Relaxed crystal structures

Ca2HgN (P63/mmc), relaxed in r2SCAN:
{"group": "P6_3/mmc", "cell": {"a": 3.56, "c": 16.136}, "sites": [["Ca", "4f", "1/3", "2/3", 0.5775], ["Hg", "2c", "1/3", "2/3", 0.25], ["N", "2a", 0, 0, 0]]}

Ca2PbN (P63/mmc), no spin, relaxed in r2SCAN:
{"group": "P6_3/mmc", "cell": {"a": 3.545, "c": 17}, "sites": [["Ca", "4f", "1/3", "2/3", 0.5734], ["Pb", "2c", "1/3", "2/3", 0.25], ["N", "2a", 0, 0, 0]]}

Cd (P63/mmc), no spin, relaxed in r2SCAN:
{"group": "P6_3/mmc", "cell": {"a": 2.956, "c": 5.846}, "sites": [["Cd", "2c", "1/3", "2/3", 0.25]]}
